Relaxed crystal structures

BaSb2F12 (P-1), relaxed in r2SCAN+rVV10:
{"group": "P-1", "cell": {"a": 4.916, "b": 4.924, "c": 8.863, "alpha": 101.95, "beta": 91.98, "gamma": 96.94}, "sites": [["Ba", "1a", 0, 0, 0], ["Sb", "2i", 0.4023, 0.3105, 0.7181], ["F", "2i", 0.1254, 0.4638, 0.8501], ["F", "2i", 0.1724, 0.9657, 0.7027], ["F", "2i", 0.2405, 0.4017, 0.547], ["F", "2i", 0.3116, 0.8524, 0.3812], ["F", "2i", 0.3781, 0.336, 0.2176], ["F", "2i", 0.4593, 0.7797, 0.092]]}

PbSb2F12 (P-1), relaxed in r2SCAN+rVV10:
{"group": "P-1", "cell": {"a": 4.814, "b": 4.841, "c": 8.773, "alpha": 100.96, "beta": 91.52, "gamma": 97.75}, "sites": [["Pb", "1a", 0, 0, 0], ["Sb", "2i", 0.4096, 0.3072, 0.7231], ["F", "2i", 0.1277, 0.4547, 0.858], ["F", "2i", 0.1714, 0.9552, 0.7141], ["F", "2i", 0.2399, 0.4021, 0.5524], ["F", "2i", 0.3057, 0.8573, 0.3826], ["F", "2i", 0.3611, 0.3344, 0.2145], ["F", "2i", 0.4447, 0.7888, 0.0874]]}

MgSb2F12 (R-3), relaxed in r2SCAN+rVV10:
{"group": "R-3", "cell": {"a": 4.953, "c": 27.091}, "sites": [["Mg", "3a", 0, 0, 0], ["Sb", "6c", 0, 0, 0.2452], ["F", "18f", 0.3508, 0.0469, 0.0417], ["F", "18f", -0.0035, 0.6512, 0.1222]]}

BeSbF5 (P4/n), relaxed in r2SCAN+rVV10:
{"group": "P4/n", "origin": 2, "cell": {"a": 6.55, "c": 4.788}, "sites": [["Be", "2a", 0.25, 0.75, 0], ["Sb", "2c", 0.25, 0.25, 0.1131], ["F", "2c", 0.25, 0.25, 0.5089], ["F", "8g", 0.3251, 0.57, 0.1844]]}

PbSb2F12 (Pa-3), relaxed in r2SCAN+rVV10:
{"group": "Pa-3", "cell": {"a": 9.586}, "sites": [["Pb", "4a", 0, 0, 0], ["Sb", "8c", 0.2151, 0.2151, 0.2151], ["F", "24d", 0.2714, 0.0658, 0.0983], ["F", "24d", 0.3712, 0.3202, 0.1543]]}

ZnSb2F12 (R-3), relaxed in r2SCAN+rVV10:
{"group": "R-3", "cell": {"a": 4.946, "c": 27.198}, "sites": [["Zn", "3a", 0, 0, 0], ["Sb", "6c", 0, 0, 0.2448], ["F", "18f", 0.3546, 0.0398, 0.0422], ["F", "18f", -0.005, 0.6542, 0.1224]]}

ZnSbF7 (Imma), relaxed in r2SCAN+rVV10:
{"group": "Imma", "cell": {"a": 7.2, "b": 11.281, "c": 6.521}, "sites": [["Zn", "4c", 0.25, 0.25, 0.25], ["Sb", "4a", 0, 0, 0], ["F", "4e", 0, 0.25, 0.3358], ["F", "16j", 0.1873, 0.1197, 0.0279], ["F", "8h", 0, -0.0222, 0.2825]]}
